Relaxed surfaces of Co2Sn13 (P-1)

Miller indices refer to the conventional cell with roughly a = 7.0 Å, b = 7.0 Å, c = 8.9 Å, alpha = 66.9°, beta = 87.0°, gamma = 85.5°. A slab's termination, or an adsorbate's site, needn't be the most stable one. Unless it was free, the lattice is the bulk crystal's, which may come from another functional.

A (100) slab (4 Co and 26 Sn atoms), relaxed in r2SCAN:
30
Lattice="6.9129 0 0 -3.2432 8.1863 0 0 0 27.1224" pbc="T T F"
Sn 4.661 1.59 7.148
Sn 3.592 7.465 7.216
Sn 2.772 3.684 8.444
Sn 0.075 2.745 8.564
Sn -1.167 5.438 8.724
Sn 1.159 7.173 8.981
Co 3.425 6.063 9.411
Sn 0.57 0.042 10.255
Sn 3.709 1.491 10.327
Co 1.331 2.275 10.828
Sn 1.959 4.753 11.26
Sn -2.071 5.436 11.673
Sn -0.985 2.7 11.783
Sn 0.399 6.825 12.789
Sn 1.848 1.257 13.116
Sn 3.619 7.107 14.006
Sn 5.069 1.539 14.334
Sn -0.46 5.664 15.339
Sn 0.626 2.929 15.45
Sn 3.509 3.612 15.862
Co 4.137 6.089 16.295
Sn 1.759 6.873 16.796
Sn 1.228 0.136 16.867
Co 2.043 2.302 17.711
Sn 4.309 1.191 18.141
Sn -0.278 2.926 18.398
Sn -1.52 5.619 18.559
Sn 2.696 4.68 18.679
Sn 1.876 0.9 19.906
Sn 0.807 6.775 19.975

A (100) slab (8 Co and 52 Sn atoms), relaxed in r2SCAN:
60
Lattice="8.9712 0 0 3.3157 12.6162 0 0 0 29.2934" pbc="T T F"
Sn 3.845 9.417 7.476
Sn 4.792 6.476 8.109
Sn 11.762 12.403 8.439
Sn 6.643 9.226 8.577
Sn 1.64 5.204 9.385
Sn 2.294 0.965 9.603
Sn 8.773 7.421 9.58
Sn 10.623 9.718 9.58
Sn 7.793 11.762 9.796
Sn 4.292 3.223 9.967
Co 4.057 5.675 10.422
Sn 4.022 8.236 10.442
Sn 6.778 1.812 10.667
Co 10.242 11.941 10.666
Sn 6.371 5.799 11.141
Sn 9.026 3.586 11.313
Sn 3.589 12.087 11.45
Sn 6.171 9.813 11.573
Co 8.682 6.052 11.8
Co 5.936 12.28 12.039
Sn 2.197 6.37 12.267
Sn 5.092 0.04 12.725
Sn 2.083 2.024 12.766
Sn 4.092 4.198 12.83
Sn 10.267 10.367 12.76
Sn 8.221 8.293 12.87
Sn 6.444 2.453 13.93
Sn 3.473 8.647 13.87
Sn 8.073 5.197 14.112
Sn 5.173 11.313 14.286
Sn 5.184 6.044 15.008
Sn 11.255 12.16 15.181
Sn 9.569 2.287 15.364
Sn 6.884 8.71 15.423
Sn 11.108 9.063 16.423
Sn 2.95 0.542 16.463
Sn 4.959 2.716 16.527
Sn 9.061 6.99 16.534
Sn 1.95 4.7 16.568
Sn 8.16 10.987 17.026
Co 4.421 5.076 17.254
Co 10.647 11.304 17.494
Sn 4.186 7.543 17.72
Sn 6.769 5.27 17.843
Sn 6.987 1.154 17.98
Sn 3.986 11.557 18.152
Sn 9.235 2.928 18.626
Co 9.086 5.415 18.628
Sn 6.335 9.12 18.851
Co 6.3 11.682 18.872
Sn 2.749 1.517 19.326
Sn 2.565 5.595 19.497
Sn 4.747 3.775 19.69
Sn 8.705 7.639 19.714
Sn 10.555 9.935 19.713
Sn 8.717 12.152 19.908
Sn 3.714 8.131 20.716
Sn 7.567 4.954 20.854
Sn 5.565 10.88 21.185
Sn 6.512 7.939 21.817

A (100) slab with Co2Sn11 beyond the crystal's formula (8 Co and 50 Sn atoms), relaxed in r2SCAN:
58
Lattice="8.8054 0 0 -3.713 12.8539 0 0 0 27.1224" pbc="T T F"
Sn 1.819 6.909 7.246
Sn 4.787 8.063 7.273
Sn 8.488 0.718 7.479
Sn 5.001 2.544 8.413
Sn -1.417 11.948 8.515
Sn 5.02 5.429 8.617
Sn -0.819 5.612 8.715
Sn -1.422 9.075 8.659
Sn 1.577 12.111 8.832
Sn 2.367 9.291 8.981
Co 6.914 1.031 9.468
Co 0.576 7.54 9.482
Sn -0.174 2.924 9.623
Sn 2.638 2.444 10.144
Sn 2.3 5.992 10.3
Sn 4.841 12.267 10.32
Sn 4.913 8.95 10.457
Co 4.066 4.425 10.838
Co -2.125 10.768 10.907
Sn 5.994 2.842 11.368
Sn -0.041 9.351 11.371
Sn -0.823 12.799 11.645
Sn -0.551 6.419 11.679
Sn 5.322 6.374 11.805
Sn 2.131 12.794 11.811
Sn -0.223 3.528 12.747
Sn 2.531 9.907 12.771
Sn 2.892 4.156 13.066
Sn 5.652 10.707 13.218
Sn 1.489 6.837 13.905
Sn 7.963 0.533 14.057
Sn 2.273 1.162 14.376
Sn 4.611 7.637 14.351
Sn 5.011 4.75 15.312
Sn 1.82 11.169 15.317
Sn -1.112 11.124 15.444
Sn -0.84 4.745 15.478
Sn 4.861 1.847 15.755
Sn -1.623 8.193 15.751
Co 0.461 6.776 16.216
Co 6.789 0.265 16.284
Sn 2.229 8.594 16.665
Sn 2.301 5.276 16.803
Sn 4.841 11.551 16.822
Sn -0.588 2.245 16.978
Sn 2.224 1.766 17.5
Co -2.239 10.004 17.64
Co 3.941 3.659 17.654
Sn 4.775 8.253 18.142
Sn 5.565 5.432 18.29
Sn -0.845 11.931 18.407
Sn -0.242 8.468 18.463
Sn 2.121 12.115 18.505
Sn -0.247 5.596 18.607
Sn 5.854 2.146 18.709
Sn 2.366 3.971 19.643
Sn 2.354 9.48 19.85
Sn 5.323 10.635 19.876

A (100) slab with Sn2 beyond the crystal's formula (8 Co and 54 Sn atoms), relaxed in r2SCAN:
62
Lattice="8.9712 0 0 3.3157 12.6162 0 0 0 29.2934" pbc="T T F"
Sn 5.461 11.62 7.186
Sn 3.617 9.253 7.423
Sn 4.894 6.45 8.102
Sn 11.62 12.334 8.393
Sn 6.615 9.134 8.572
Sn 1.672 5.159 9.415
Sn 2.306 1.025 9.601
Sn 8.807 7.366 9.619
Sn 10.56 9.668 9.577
Sn 4.387 3.225 9.911
Sn 7.763 11.744 9.94
Co 4.078 5.651 10.406
Sn 3.969 8.19 10.434
Co 10.267 11.918 10.639
Sn 6.769 1.787 10.826
Sn 6.367 5.789 11.191
Sn 9.044 3.574 11.341
Sn 3.595 12.118 11.417
Sn 6.107 9.779 11.556
Co 8.676 6.032 11.834
Co 5.938 12.276 12.034
Sn 2.193 6.338 12.309
Sn 10.261 10.351 12.738
Sn 2.1 2.015 12.796
Sn 4.105 4.182 12.811
Sn 8.197 8.295 12.85
Sn 8.374 12.606 12.868
Sn 3.467 8.656 13.867
Sn 6.45 2.426 13.952
Sn 8.082 5.165 14.146
Sn 5.153 11.314 14.284
Sn 5.204 6.042 15.01
Sn 11.246 12.191 15.148
Sn 9.563 2.314 15.341
Sn 6.89 8.7 15.426
Sn 1.983 4.75 16.425
Sn 11.132 9.061 16.444
Sn 2.936 0.558 16.483
Sn 4.941 2.725 16.497
Sn 9.067 7.005 16.556
Sn 8.164 11.019 16.984
Co 4.419 5.08 17.259
Co 10.653 11.325 17.459
Sn 4.25 7.577 17.738
Sn 6.762 5.238 17.876
Sn 6.968 1.167 17.952
Sn 3.99 11.567 18.102
Sn 9.244 2.953 18.468
Co 9.061 5.438 18.654
Sn 6.388 9.167 18.86
Co 6.279 11.705 18.887
Sn 2.654 1.516 19.382
Sn 2.594 5.612 19.353
Sn 4.736 3.715 19.693
Sn 8.768 7.688 19.716
Sn 10.521 9.99 19.674
Sn 8.685 12.198 19.878
Sn 3.742 8.222 20.722
Sn 7.708 5.022 20.9
Sn 5.463 10.906 21.192
Sn 6.74 8.103 21.87
Sn 4.896 5.736 22.107

A (100) slab with Co2Sn9 beyond the crystal's formula (8 Co and 48 Sn atoms), relaxed in r2SCAN:
56
Lattice="8.8054 0 0 -3.713 12.8539 0 0 0 27.1224" pbc="T T F"
Sn 8.15 0.492 7.29
Sn 2.355 1.539 7.291
Sn 5.173 5.484 8.369
Sn 5.024 2.626 8.546
Sn -1.204 8.922 8.502
Sn -0.669 5.638 8.664
Sn -1.146 11.799 8.678
Sn 1.784 12.014 8.953
Sn 0.009 2.818 9.07
Co 6.961 1.086 9.497
Co 0.634 7.494 9.638
Sn 2.422 9.223 9.593
Sn 2.519 5.978 9.878
Sn 5.223 8.919 10.191
Sn 2.603 2.502 10.398
Sn 4.943 12.427 10.39
Co 4.233 4.438 10.756
Co -2.117 10.854 10.918
Sn 6.291 2.976 11.315
Sn -0.186 9.286 11.43
Sn -0.345 6.32 11.718
Sn 5.522 6.416 11.655
Sn 5.823 0.104 11.835
Sn -0.842 12.833 11.836
Sn 0.04 3.565 12.737
Sn 2.404 9.985 12.77
Sn 3.054 4.57 12.968
Sn 5.554 10.468 13.144
Sn 1.588 7.076 13.979
Sn 7.801 0.119 14.155
Sn 2.009 1.125 14.386
Sn 4.738 7.559 14.352
Sn 5.031 4.585 15.287
Sn -0.822 4.71 15.286
Sn -1.318 11.224 15.405
Sn 1.62 11.127 15.467
Sn -1.477 8.258 15.692
Sn 4.564 1.714 15.807
Co 0.453 6.69 16.204
Co 6.622 0.252 16.367
Sn -0.554 2.188 16.725
Sn 2.198 5.116 16.732
Sn 1.919 8.624 16.931
Sn 4.622 11.566 17.245
Sn 4.719 8.321 17.529
Co -2.297 10.05 17.484
Co 3.894 3.604 17.625
Sn 2.041 1.872 18.053
Sn 5.358 5.53 18.169
Sn -0.518 5.745 18.444
Sn -0.995 11.906 18.458
Sn 5.83 2.064 18.576
Sn -0.459 8.622 18.62
Sn 1.969 12.06 18.753
Sn -0.305 3.151 19.831
Sn 2.705 4.198 19.833

A (100) slab with Co2Sn11 beyond the crystal's formula (4 Co and 24 Sn atoms), relaxed in r2SCAN:
28
Lattice="6.9129 0 0 -3.2432 8.1863 0 0 0 27.1224" pbc="T T F"
Sn 3.471 7.659 7.325
Sn -0.057 2.487 8.537
Sn -1.334 5.38 8.478
Sn 2.696 3.474 8.767
Sn 1.16 6.869 8.922
Co 3.425 5.892 9.616
Sn -2.719 8.144 10.279
Sn 3.636 1.05 10.526
Co 1.378 2.212 10.872
Sn 1.901 4.703 11.367
Sn -1.996 5.31 11.623
Sn -0.999 2.564 11.666
Sn 0.376 6.859 12.749
Sn 1.722 1.395 13.224
Sn 3.746 6.969 13.899
Sn 5.091 1.505 14.374
Sn 0.551 3.055 15.499
Sn -0.446 5.8 15.456
Sn 3.567 3.662 15.755
Co 4.09 6.153 16.25
Sn 1.832 7.314 16.597
Sn 1.274 0.22 16.844
Co 2.043 2.473 17.506
Sn 4.308 1.496 18.201
Sn 2.772 4.89 18.355
Sn -0.112 2.984 18.645
Sn -1.388 5.877 18.585
Sn 1.997 0.705 19.798

A (100) slab with Sn4 beyond the crystal's formula (8 Co and 56 Sn atoms), relaxed in r2SCAN:
64
Lattice="6.9129 0 0 0.4266 16.3727 0 0 0 29.2934" pbc="T T F"
Sn 4.438 9.193 7.096
Sn 6.805 7.425 7.745
Sn 1.374 10.053 8.112
Sn 2.823 7.049 8.338
Sn 0.445 15.962 8.349
Sn 4.58 1.724 8.355
Sn 6.512 12.154 9.314
Sn 3.869 11.06 9.5
Sn 5.698 5.533 9.7
Sn 2.574 13.744 9.701
Sn 6.908 2.818 9.828
Sn 2.701 3.659 9.824
Sn 4.89 15.451 10.037
Co 7.17 14.354 10.414
Co 3.37 6.043 10.621
Sn 1.023 6.954 11.025
Sn 4.257 8.255 11.116
Sn 0.455 9.811 11.172
Sn 0.552 0.081 11.459
Sn 3.705 1.421 11.621
Co 4.995 10.459 11.79
Co 1.329 2.282 12.07
Sn 5.69 12.925 12.243
Sn 2.673 10.898 12.689
Sn 1.66 13.634 12.667
Sn 2.092 4.621 12.759
Sn 4.858 5.54 12.806
Sn 5.924 2.787 12.976
Sn 4.173 15.02 13.806
Sn 0.461 6.864 14.113
Sn 5.472 9.452 14.083
Sn 1.844 1.26 14.357
Sn 7.293 15.29 14.936
Sn 3.666 7.099 15.21
Sn 1.764 9.687 15.18
Sn 4.965 1.531 15.488
Sn 3.214 13.764 16.317
Sn 4.28 11.011 16.487
Sn 7.046 11.93 16.534
Sn 0.565 2.917 16.627
Sn 6.465 5.653 16.604
Sn 3.447 3.625 17.051
Co 0.895 14.268 17.223
Co 4.143 6.091 17.503
Sn 5.433 15.13 17.673
Sn 1.246 0.097 17.835
Sn 1.77 6.739 18.121
Sn 4.88 8.295 18.178
Sn 1.201 9.597 18.268
Co 5.768 10.508 18.672
Co 1.968 2.196 18.879
Sn 4.248 1.099 19.257
Sn 6.437 12.891 19.469
Sn 2.23 13.733 19.466
Sn 6.563 2.807 19.592
Sn 3.44 11.017 19.593
Sn 5.268 5.491 19.794
Sn 2.626 4.397 19.979
Sn 1.78 0.588 20.944
Sn 4.558 14.827 20.938
Sn 6.315 9.502 20.956
Sn 0.851 6.498 21.181
Sn 2.333 9.126 21.548
Sn 4.7 7.357 22.197

A (100) slab with Sn15 beyond the crystal's formula (6 Co and 54 Sn atoms), relaxed in r2SCAN:
60
Lattice="6.9129 0 0 0.4266 16.3727 0 0 0 29.2934" pbc="T T F"
Sn 6.997 6.974 7.578
Sn 1.492 9.725 8.245
Sn 3.127 6.958 8.254
Sn 5.308 9.44 8.511
Sn 4.563 1.318 8.873
Sn 2.704 3.617 9.723
Sn 5.667 5.442 9.746
Sn 3.548 11.456 9.787
Sn 6.869 2.821 9.933
Sn 2.263 14.254 9.884
Sn 6.351 12.587 10.398
Sn 1.126 7.005 10.643
Co 3.402 5.907 10.79
Sn 4.949 15.305 10.904
Sn 4.237 8.197 11.112
Sn 0.572 9.808 11.129
Sn 0.381 0.037 11.37
Co 5.058 10.428 11.736
Sn 3.607 1.61 11.831
Co 1.222 2.259 12.142
Sn 2.029 4.607 12.672
Sn 1.624 13.456 12.669
Sn 2.751 10.784 12.794
Sn 4.849 5.607 12.921
Sn 5.91 2.856 13.088
Sn 5.795 12.316 13.433
Sn 4.561 15.056 13.895
Sn 0.491 6.803 14.001
Sn 5.617 9.238 14.013
Sn 1.649 1.331 14.467
Sn 0.576 15.22 14.826
Sn 3.521 7.313 15.28
Sn 1.734 9.747 15.293
Sn 4.577 1.495 15.399
Sn 3.342 4.235 15.86
Sn 3.228 13.694 16.206
Sn 4.289 10.944 16.372
Sn 6.387 5.767 16.5
Sn 0.601 3.094 16.625
Sn 7.109 11.944 16.621
Co 1.003 14.292 17.152
Sn 5.53 14.941 17.462
Co 4.08 6.123 17.557
Sn 1.417 0.141 17.924
Sn 1.652 6.743 18.164
Sn 4.901 8.353 18.182
Sn 4.188 1.246 18.389
Co 5.736 10.643 18.503
Sn 1.099 9.546 18.651
Sn 2.787 3.964 18.896
Sn 6.875 2.296 19.41
Sn 2.268 13.729 19.36
Sn 5.589 5.094 19.507
Sn 3.47 11.108 19.547
Sn 6.434 12.933 19.571
Sn 4.575 15.232 20.42
Sn 3.829 7.111 20.783
Sn 0.733 6.825 21.048
Sn 6.011 9.593 21.039
Sn 2.14 9.577 21.715

A (100) slab (4 Co and 26 Sn atoms), relaxed in RPBE with the first 16 atoms held:
30
Lattice="7.0983 0 0 -3.5203 8.2489 0 0 0 27.6566" pbc="T T F"
Sn 0.594 0.09 10.311
Sn 3.772 1.439 10.869
Co 1.345 2.316 11.051
Sn 2.061 4.745 11.808
Sn -2.167 5.56 11.773
Sn -0.977 2.844 12.069
Sn 0.302 6.996 13.071
Sn 1.757 1.404 13.482
Sn 3.604 7.114 14.174
Sn 5.059 1.521 14.586
Sn -0.76 5.674 15.588
Sn 3.3 3.772 15.848
Sn 0.429 2.958 15.884
Co 4.016 6.202 16.606
Sn 1.589 7.079 16.787
Sn 1.189 0.179 17.345
Sn 3.234 7.613 7.391
Sn 4.451 1.473 7.622
Sn -1.513 5.566 8.552
Sn -0.204 2.793 8.841
Sn 2.614 3.666 8.86
Sn 0.925 7.036 9.467
Co 3.319 6.088 9.668
Co 2.042 2.43 17.989
Sn 4.436 1.481 18.189
Sn 2.747 4.851 18.797
Sn -1.533 5.724 18.815
Sn -0.224 2.952 19.105
Sn 0.91 7.045 20.034
Sn 2.127 0.904 20.266

A (100) slab with H added as an adsorbate (4 Co, 1 H and 26 Sn atoms), relaxed in RPBE with the first 22 atoms held:
31
Lattice="7.0983 0 0 -3.5203 8.2489 0 0 0 27.6566" pbc="T T F"
Sn 3.234 7.613 6.141
Sn 4.451 1.473 6.372
Sn -1.513 5.566 7.302
Sn -0.204 2.793 7.591
Sn 2.614 3.666 7.61
Sn 0.925 7.036 8.217
Co 3.319 6.088 8.418
Sn 0.594 0.09 9.061
Sn 3.772 1.439 9.619
Co 1.345 2.316 9.801
Sn -2.167 5.56 10.523
Sn 2.061 4.745 10.558
Sn -0.977 2.844 10.819
Sn 0.302 6.996 11.821
Sn 1.757 1.404 12.232
Sn 3.604 7.114 12.924
Sn 5.059 1.521 13.336
Sn -0.76 5.674 14.338
Sn 0.429 2.958 14.634
Sn 3.3 3.772 14.598
Co 4.016 6.202 15.356
Sn 1.589 7.079 15.537
H 2.916 1.5 15.568
Sn 1.003 0.185 16.181
Co 2.193 2.334 16.617
Sn 4.521 1.368 17.283
Sn 2.793 4.793 17.528
Sn -1.498 5.695 17.515
Sn -0.051 2.957 17.959
Sn 0.907 6.823 18.911
Sn 2.053 0.725 19.041

A (100) slab with H added as an adsorbate (4 Co, 1 H and 26 Sn atoms), relaxed in RPBE with the first 22 atoms held:
31
Lattice="7.0983 0 0 -3.5203 8.2489 0 0 0 27.6566" pbc="T T F"
Sn 3.234 7.613 6.141
Sn 4.451 1.473 6.372
Sn -1.513 5.566 7.302
Sn -0.204 2.793 7.591
Sn 2.614 3.666 7.61
Sn 0.925 7.036 8.217
Co 3.319 6.088 8.418
Sn 0.594 0.09 9.061
Sn 3.772 1.439 9.619
Co 1.345 2.316 9.801
Sn -2.167 5.56 10.523
Sn 2.061 4.745 10.558
Sn -0.977 2.844 10.819
Sn 0.302 6.996 11.821
Sn 1.757 1.404 12.232
Sn 3.604 7.114 12.924
Sn 5.059 1.521 13.336
Sn -0.76 5.674 14.338
Sn 0.429 2.958 14.634
Sn 3.3 3.772 14.598
Co 4.016 6.202 15.356
Sn 1.589 7.079 15.537
Sn 1.156 0.211 15.974
Co 1.904 2.411 16.836
Sn 4.359 1.492 16.879
Sn -1.607 5.72 17.548
Sn 2.663 4.834 17.578
Sn -0.389 3.016 17.919
Sn 0.828 7.081 18.751
Sn 2.122 0.986 19.022
H -0.55 2.782 19.675

A (100) slab with OH added as an adsorbate (4 Co, 1 H, 1 O and 26 Sn atoms), relaxed in RPBE with the first 22 atoms held:
32
Lattice="7.0983 0 0 -3.5203 8.2489 0 0 0 27.6566" pbc="T T F"
Sn 3.234 7.613 6.141
Sn 4.451 1.473 6.372
Sn -1.513 5.566 7.302
Sn -0.204 2.793 7.591
Sn 2.614 3.666 7.61
Sn 0.925 7.036 8.217
Co 3.319 6.088 8.418
Sn 0.594 0.09 9.061
Sn 3.772 1.439 9.619
Co 1.345 2.316 9.801
Sn -2.167 5.56 10.523
Sn 2.061 4.745 10.558
Sn -0.977 2.844 10.819
Sn 0.302 6.996 11.821
Sn 1.757 1.404 12.232
Sn 3.604 7.114 12.924
Sn 5.059 1.521 13.336
Sn -0.76 5.674 14.338
Sn 0.429 2.958 14.634
Sn 3.3 3.772 14.598
Co 4.016 6.202 15.356
Sn 1.589 7.079 15.537
Sn 1.265 0.213 15.908
Sn 4.496 1.589 16.827
Co 2.049 2.403 16.794
Sn 2.873 4.809 17.576
Sn -1.473 5.884 17.554
Sn -0.199 3.133 17.762
Sn 1.45 7.291 18.775
Sn 2.043 0.636 18.973
O 3.357 8.203 19.505
H 6.613 0.571 20.212

A (100) slab (4 Co and 26 Sn atoms), relaxed in RPBE with the first 22 atoms held:
30
Lattice="7.0983 0 0 -3.5203 8.2489 0 0 0 27.6566" pbc="T T F"
Sn 3.234 7.613 6.141
Sn 4.451 1.473 6.372
Sn -1.513 5.566 7.302
Sn -0.204 2.793 7.591
Sn 2.614 3.666 7.61
Sn 0.925 7.036 8.217
Co 3.319 6.088 8.418
Sn 0.594 0.09 9.061
Sn 3.772 1.439 9.619
Co 1.345 2.316 9.801
Sn -2.167 5.56 10.523
Sn 2.061 4.745 10.558
Sn -0.977 2.844 10.819
Sn 0.302 6.996 11.821
Sn 1.757 1.404 12.232
Sn 3.604 7.114 12.924
Sn 5.059 1.521 13.336
Sn -0.76 5.674 14.338
Sn 0.429 2.958 14.634
Sn 3.3 3.772 14.598
Co 4.016 6.202 15.356
Sn 1.589 7.079 15.537
Sn 1.233 0.2 15.953
Co 2.043 2.429 16.72
Sn 4.433 1.48 16.962
Sn 2.745 4.853 17.541
Sn -1.534 5.737 17.542
Sn -0.224 2.966 17.846
Sn 0.89 7.047 18.793
Sn 2.072 0.875 18.963

A (100) slab (4 Co and 26 Sn atoms), relaxed in r2SCAN with the first 10 atoms held:
30
Lattice="6.9129 0 0 -3.2432 8.1863 0 0 0 27.1224" pbc="T T F"
Sn -0.948 2.789 11.707
Sn 2.131 4.509 11.674
Sn -2.073 5.499 11.695
Sn 0.473 6.779 12.911
Sn 1.866 1.203 13.126
Sn 3.602 7.161 13.996
Sn 4.994 1.586 14.212
Sn 0.628 2.865 15.427
Sn 3.337 3.855 15.449
Sn -0.497 5.575 15.416
Sn 4.532 1.508 7.248
Sn 3.473 7.44 7.284
Sn 0.018 2.665 8.573
Sn 2.686 3.649 8.657
Sn -1.227 5.377 8.699
Sn 1.128 7.028 9.176
Co 3.416 6.015 9.489
Sn 0.552 0.012 10.274
Sn 3.738 1.415 10.376
Co 1.363 2.216 10.858
Co 4.105 6.149 16.265
Sn 1.73 6.949 16.746
Sn 1.246 0.166 16.848
Co 2.052 2.349 17.634
Sn 4.34 1.336 17.947
Sn -0.218 2.987 18.423
Sn 2.782 4.716 18.465
Sn -1.463 5.7 18.55
Sn 1.995 0.924 19.838
Sn 0.936 6.856 19.874

A (001) slab (4 Co and 26 Sn atoms), relaxed in r2SCAN:
30
Lattice="6.8826 0 0 0.602 6.8867 0 0 0 31.3384" pbc="T T F"
Sn 4.859 1.341 8.042
Sn 2.027 2.596 8.675
Sn 6.167 5.111 8.696
Co 6.525 2.722 9.463
Sn 0.375 0.299 10.006
Sn 3.876 6.526 10.196
Sn 4.26 2.809 10.668
Sn 0.481 3.643 11.502
Sn 3.493 4.675 12.893
Sn 0.802 6.726 12.897
Sn 4.205 0.732 13.018
Co 1.12 4.322 13.731
Sn 1.786 1.902 14.24
Sn 5.68 3.173 14.348
Sn 5.983 5.861 15.349
Sn 2.07 5.088 15.989
Sn 1.772 0.889 16.991
Sn 5.665 2.16 17.099
Co 6.933 6.627 17.607
Sn 3.247 3.33 18.32
Sn 7.251 4.223 18.441
Sn 4.56 6.274 18.446
Sn 0.087 0.419 19.837
Sn 3.191 1.254 20.671
Sn 4.177 4.423 21.142
Sn 7.076 3.763 21.332
Co 0.926 1.34 21.875
Sn 1.886 5.838 22.642
Sn 5.425 1.466 22.663
Sn 2.592 2.721 23.297

A (20-1) slab (8 Co and 52 Sn atoms), relaxed in r2SCAN with the first 30 atoms held:
60
Lattice="6.9129 0 0 1.026 17.805 0 0 0 25.3982" pbc="T T F"
Sn 5.536 12.458 10.292
Sn 4.84 8.317 10.47
Sn 3.172 17.375 10.722
Sn 3.726 4.083 10.817
Sn 2.131 7.395 10.831
Co 1.361 4.96 10.924
Sn 0.599 2.695 11.123
Sn 7.386 9.966 11.099
Sn 1.751 13.229 11.147
Co 6.751 0.43 11.322
Sn 4.386 1.307 11.428
Sn 7.007 15.8 11.415
Sn 5.965 5.82 11.524
Sn 4.298 14.878 11.776
Sn 3.602 10.737 11.954
Sn 1.866 4.903 13.445
Sn 1.17 0.762 13.623
Sn 6.416 9.82 13.874
Sn 1.082 14.333 13.97
Sn 6.4 17.645 13.984
Co 5.63 15.21 14.076
Sn 3.717 2.411 14.251
Sn 4.994 5.674 14.299
Sn 4.869 12.945 14.275
Co 4.107 10.68 14.474
Sn 3.337 8.245 14.567
Sn 1.742 11.557 14.581
Sn 3.322 16.07 14.676
Sn 0.628 7.323 14.928
Sn 6.845 3.182 15.106
Sn 1.677 1.749 6.816
Sn 5.405 14.601 7.438
Sn 5.588 6.974 7.714
Sn 3.993 10.054 7.763
Sn 7.082 11.349 7.774
Sn 3.653 16.926 7.838
Co 4.837 12.29 7.94
Sn 1.053 8.623 8.147
Sn 4.165 2.715 8.22
Sn 2.518 12.999 8.198
Sn 1.119 15.533 8.222
Sn 2.582 5.434 8.336
Co 3.397 7.825 8.429
Sn 6.829 4.359 8.542
Sn 6.5 0.786 8.783
Sn 5.881 14.854 16.615
Sn 5.552 11.281 16.856
Co 2.07 7.815 16.969
Sn 2.886 10.206 17.063
Sn 4.349 0.106 17.176
Sn 2.95 2.641 17.2
Sn 1.303 12.925 17.178
Sn 4.415 7.017 17.251
Co 0.631 3.35 17.459
Sn 5.299 4.291 17.624
Sn 1.475 5.586 17.635
Sn 2.841 16.519 17.56
Sn 6.793 8.666 17.685
Sn 0.062 1.039 17.961
Sn 3.791 13.891 18.582
